Relaxed surfaces of Ti4N5 (I4/m)

Miller indices refer to the conventional cell with roughly a = 6.6 Å, c = 4.1 Å. A slab's termination, or an adsorbate's site, needn't be the most stable one. Unless it was free, the lattice is the bulk crystal's, which may come from another functional.

A (001) slab (20 N and 16 Ti atoms), relaxed in RPBE:
36
Lattice="6.7227 0 0 0 6.7227 0 0 0 20.9643" pbc="T T F"
N 3.361 3.361 7.154
N 2.161 0.719 7.388
N 6.003 2.161 7.388
N 0.719 4.561 7.388
N 4.561 6.003 7.388
Ti 4.05 1.368 7.464
Ti 1.368 2.673 7.464
Ti 5.355 4.05 7.464
Ti 2.673 5.355 7.464
Ti 1.925 0.676 9.434
N 4.08 1.271 9.41
Ti 6.047 1.925 9.434
N 1.271 2.643 9.41
N 5.451 4.08 9.41
Ti 0.676 4.797 9.434
N 2.643 5.451 9.41
Ti 4.797 6.047 9.434
N 0 0 9.474
Ti 4.037 1.436 11.53
Ti 1.436 2.686 11.53
N 3.361 3.361 11.49
Ti 5.287 4.037 11.53
Ti 2.686 5.287 11.53
N 2.09 0.719 11.555
N 6.004 2.09 11.555
N 0.719 4.633 11.555
N 4.633 6.004 11.555
Ti 1.994 0.688 13.5
Ti 6.034 1.994 13.5
Ti 0.688 4.729 13.5
Ti 4.729 6.034 13.5
N 4.081 1.2 13.576
N 1.2 2.642 13.576
N 5.523 4.081 13.576
N 2.642 5.523 13.576
N 0 0 13.81

A (001) slab with N added as an adsorbate (21 N and 16 Ti atoms), relaxed in RPBE with the first 18 atoms held:
37
Lattice="6.7227 0 0 0 6.7227 0 0 0 20.9643" pbc="T T F"
N 3.361 3.361 5.904
N 2.161 0.719 6.138
N 6.003 2.161 6.138
N 0.719 4.561 6.138
N 4.561 6.003 6.138
Ti 4.05 1.368 6.214
Ti 1.368 2.673 6.214
Ti 5.355 4.05 6.214
Ti 2.673 5.355 6.214
N 0 0 8.224
Ti 1.925 0.676 8.184
N 4.08 1.271 8.16
Ti 6.047 1.925 8.184
N 1.271 2.643 8.16
N 5.451 4.08 8.16
Ti 0.676 4.797 8.184
N 2.643 5.451 8.16
Ti 4.797 6.047 8.184
Ti 4.045 1.496 10.25
N 3.35 3.367 10.236
N 2.097 0.721 10.287
N 6.004 2.094 10.276
Ti 1.426 2.688 10.269
N 0.73 4.635 10.308
Ti 2.685 5.262 10.266
N 4.614 6.017 10.302
Ti 5.393 4.068 10.35
Ti 2.012 0.729 12.221
N 4.076 1.203 12.313
Ti 6.097 1.936 12.321
N 1.234 2.576 12.288
N 5.434 4.033 12.287
Ti 4.637 6.105 12.262
Ti 0.76 4.788 12.35
N 2.651 5.517 12.351
N 0.013 6.71 12.57
N 5.834 3.834 13.497

A (001) slab with N added as an adsorbate (21 N and 16 Ti atoms), relaxed in RPBE with the first 18 atoms held:
37
Lattice="6.7227 0 0 0 6.7227 0 0 0 20.9643" pbc="T T F"
N 3.361 3.361 5.904
N 2.161 0.719 6.138
N 6.003 2.161 6.138
N 0.719 4.561 6.138
N 4.561 6.003 6.138
Ti 4.05 1.368 6.214
Ti 1.368 2.673 6.214
Ti 5.355 4.05 6.214
Ti 2.673 5.355 6.214
N 0 0 8.224
Ti 1.925 0.676 8.184
N 4.08 1.271 8.16
Ti 6.047 1.925 8.184
N 1.271 2.643 8.16
N 5.451 4.08 8.16
Ti 0.676 4.797 8.184
N 2.643 5.451 8.16
Ti 4.797 6.047 8.184
Ti 4.04 1.436 10.229
Ti 1.424 2.692 10.236
N 3.354 3.366 10.223
Ti 2.678 5.276 10.244
N 2.092 0.729 10.318
N 6 2.09 10.299
Ti 5.327 4.078 10.277
N 0.734 4.63 10.325
N 4.619 5.988 10.319
Ti 5.927 2.126 12.238
Ti 2.119 0.795 12.255
N 5.511 4.022 12.285
Ti 4.554 5.958 12.336
N 4.079 1.187 12.371
N 1.198 2.636 12.378
Ti 0.835 4.557 12.359
N 2.66 5.516 12.408
N 0.101 0.133 12.856
N 6.384 5.902 13.569

A (130) slab with N added as an adsorbate (41 N and 32 Ti atoms), relaxed in RPBE with the first 36 atoms held:
73
Lattice="8.3523 0 0 2.0881 10.6295 0 0 0 21.2908" pbc="T T F"
N 2.088 10.578 5.98
N 6.264 10.578 5.98
N 4.176 4.005 6.077
N 8.352 4.005 6.077
N 2.088 2.037 6.236
N 6.264 2.037 6.236
Ti 2.088 4.352 6.169
Ti 6.264 4.352 6.169
N 2.088 6.289 6.243
N 6.264 6.289 6.243
Ti 2.088 8.537 6.228
Ti 6.264 8.537 6.228
N 4.176 8.637 6.208
N 8.352 8.637 6.208
Ti 4.176 2.088 6.375
Ti 8.352 2.088 6.375
Ti 4.176 10.622 6.393
Ti 8.352 10.622 6.393
N 2.088 4.259 8.121
N 6.264 4.259 8.121
Ti 2.088 6.332 8.105
Ti 6.264 6.332 8.105
N 2.088 8.393 8.139
N 6.264 8.393 8.139
N 4.176 2.21 8.339
N 8.352 2.21 8.339
Ti 4.176 8.447 8.26
Ti 8.352 8.447 8.26
N 4.176 10.627 8.345
N 8.352 10.627 8.345
Ti 2.088 2.088 8.397
Ti 6.264 2.088 8.397
Ti 4.176 4.334 8.46
Ti 8.352 4.334 8.46
N 4.176 6.368 8.468
N 8.352 6.368 8.468
N 4.173 8.501 10.309
N 8.344 8.515 10.311
Ti 8.323 10.552 10.306
Ti 4.17 2.092 10.402
N 6.267 2.054 10.447
Ti 8.355 2.124 10.402
N 4.189 4.278 10.422
N 8.352 4.256 10.439
N 2.09 2.069 10.454
Ti 8.34 6.425 10.515
Ti 4.178 6.451 10.527
Ti 4.192 10.585 10.507
N 2.085 6.499 10.638
N 6.267 6.502 10.641
Ti 2.074 8.565 10.647
N 6.29 10.612 10.636
Ti 6.265 8.568 10.655
N 10.394 10.622 10.67
Ti 6.269 2.217 12.403
Ti 8.358 4.246 12.383
Ti 4.214 4.267 12.368
N 2.076 0.072 12.502
Ti 2.122 2.238 12.499
N 4.189 2.23 12.506
Ti 2.076 6.388 12.535
Ti 6.28 6.429 12.55
N 2.033 8.555 12.531
N 8.352 2.174 12.569
N 4.164 6.24 12.551
N 8.347 6.229 12.564
N 6.279 8.522 12.553
Ti 10.256 10.504 12.632
N 6.242 0.228 12.741
Ti 6.306 10.495 12.698
N 2.079 4.261 12.772
N 6.259 4.262 12.782
N 2.443 0.432 13.722

A (130) slab with N added as an adsorbate (41 N and 32 Ti atoms), relaxed in RPBE with the first 36 atoms held:
73
Lattice="8.3523 0 0 2.0881 10.6295 0 0 0 21.2908" pbc="T T F"
N 2.088 10.578 5.98
N 6.264 10.578 5.98
N 4.176 4.005 6.077
N 8.352 4.005 6.077
N 2.088 2.037 6.236
N 6.264 2.037 6.236
Ti 2.088 4.352 6.169
Ti 6.264 4.352 6.169
N 2.088 6.289 6.243
N 6.264 6.289 6.243
Ti 2.088 8.537 6.228
Ti 6.264 8.537 6.228
N 4.176 8.637 6.208
N 8.352 8.637 6.208
Ti 4.176 2.088 6.375
Ti 8.352 2.088 6.375
Ti 4.176 10.622 6.393
Ti 8.352 10.622 6.393
N 2.088 4.259 8.121
N 6.264 4.259 8.121
Ti 2.088 6.332 8.105
Ti 6.264 6.332 8.105
N 2.088 8.393 8.139
N 6.264 8.393 8.139
N 4.176 2.21 8.339
N 8.352 2.21 8.339
Ti 4.176 8.447 8.26
Ti 8.352 8.447 8.26
N 4.176 10.627 8.345
N 8.352 10.627 8.345
Ti 2.088 2.088 8.397
Ti 6.264 2.088 8.397
Ti 4.176 4.334 8.46
Ti 8.352 4.334 8.46
N 4.176 6.368 8.468
N 8.352 6.368 8.468
N 4.182 8.499 10.312
N 8.36 8.516 10.308
Ti 8.381 10.556 10.308
Ti 4.169 2.107 10.401
N 6.261 2.059 10.445
Ti 8.361 2.102 10.399
N 4.155 4.255 10.435
N 8.361 4.275 10.424
N 2.085 2.06 10.454
Ti 4.18 6.448 10.529
Ti 8.358 6.435 10.515
Ti 4.162 10.581 10.508
N 2.089 6.509 10.642
N 6.264 6.491 10.638
Ti 2.091 8.572 10.646
N 10.415 10.615 10.636
Ti 6.277 8.563 10.658
N 6.312 10.622 10.671
Ti 6.261 2.233 12.397
Ti 4.119 4.246 12.38
Ti 8.366 4.261 12.367
N 2.104 0.06 12.502
Ti 2.053 2.212 12.503
N 8.337 2.221 12.511
Ti 6.266 6.343 12.541
Ti 2.081 6.463 12.545
N 2.074 8.518 12.548
N 6.323 8.568 12.536
N 4.178 2.185 12.561
N 4.183 6.23 12.555
N 8.364 6.234 12.558
Ti 6.453 10.494 12.639
N 6.289 0.236 12.737
Ti 10.394 10.509 12.695
N 2.092 4.238 12.78
N 6.276 4.281 12.775
N 1.734 0.42 13.724

A (130) slab with N added as an adsorbate (41 N and 32 Ti atoms), relaxed in RPBE with the first 36 atoms held:
73
Lattice="8.3523 0 0 2.0881 10.6295 0 0 0 21.2908" pbc="T T F"
N 2.088 10.578 5.98
N 6.264 10.578 5.98
N 4.176 4.005 6.077
N 8.352 4.005 6.077
N 2.088 2.037 6.236
N 6.264 2.037 6.236
Ti 2.088 4.352 6.169
Ti 6.264 4.352 6.169
N 2.088 6.289 6.243
N 6.264 6.289 6.243
Ti 2.088 8.537 6.228
Ti 6.264 8.537 6.228
N 4.176 8.637 6.208
N 8.352 8.637 6.208
Ti 4.176 2.088 6.375
Ti 8.352 2.088 6.375
Ti 4.176 10.622 6.393
Ti 8.352 10.622 6.393
N 2.088 4.259 8.121
N 6.264 4.259 8.121
Ti 2.088 6.332 8.105
Ti 6.264 6.332 8.105
N 2.088 8.393 8.139
N 6.264 8.393 8.139
N 4.176 2.21 8.339
N 8.352 2.21 8.339
Ti 4.176 8.447 8.26
Ti 8.352 8.447 8.26
N 4.176 10.627 8.345
N 8.352 10.627 8.345
Ti 2.088 2.088 8.397
Ti 6.264 2.088 8.397
Ti 4.176 4.334 8.46
Ti 8.352 4.334 8.46
N 4.176 6.368 8.468
N 8.352 6.368 8.468
Ti 4.145 10.546 10.348
N 6.257 2.035 10.437
N 2.096 2.065 10.436
Ti 4.182 2.147 10.378
Ti 8.347 2.134 10.375
N 4.219 4.246 10.437
N 8.309 4.249 10.439
N 4.161 8.51 10.359
N 8.368 8.506 10.36
Ti 8.387 10.538 10.356
Ti 4.142 6.431 10.524
Ti 8.385 6.427 10.525
N 0.006 0.014 10.575
N 2.089 6.449 10.608
N 6.263 6.517 10.642
Ti 6.263 8.547 10.573
Ti 2.09 8.57 10.556
N 6.26 10.611 10.638
Ti 6.237 2.112 12.402
Ti 2.116 2.191 12.388
Ti 4.295 4.235 12.38
Ti 8.234 4.226 12.38
N 4.179 2.172 12.545
N 8.347 2.158 12.546
Ti 2.087 6.113 12.535
Ti 6.264 6.521 12.533
N 6.259 8.535 12.519
Ti 0.03 0.076 12.607
N 2.087 0.216 12.631
N 6.265 0.193 12.628
N 4.159 6.212 12.578
N 8.364 6.207 12.574
Ti 6.245 10.522 12.561
N 2.092 8.502 12.706
N 2.085 4.222 12.801
N 6.264 4.226 12.797
N 2.093 8.962 13.817
